Relaxed point defects in Mg5Sn2 (Ibam)

Each is one defect in a periodic cell, named by the atoms that it adds and removes. Nearby atoms may have rearranged, and its site needn't be the most stable one. Unless it was free, the lattice is the bulk crystal's, which may come from another functional.

One interstitial H atom (HMg10Sn4), relaxed in r2SCAN with the lattice free:
15
Lattice="0.0001 0 -6.1539 3.7166 -7.0918 -9.2307 -14.8847 14.1731 18.4614" pbc="T T T"
Mg -0.071 -3.282 -7.708
Mg -0.071 -3.282 -4.605
Mg 0.012 -0.035 -4.595
Sn -2.103 1.791 -3.08
Mg 0.012 -0.035 -1.564
Mg -2.46 1.246 -0.003
Sn -5.417 1.692 -0.003
Sn -5.777 5.33 3.074
Mg -8.708 5.773 3.074
Sn -9.072 5.157 6.151
Mg -6.184 5.841 6.151
H -10.462 8.047 6.151
Mg -8.597 8.12 6.151
Mg -11.156 10.289 7.681
Mg -11.156 10.289 10.775
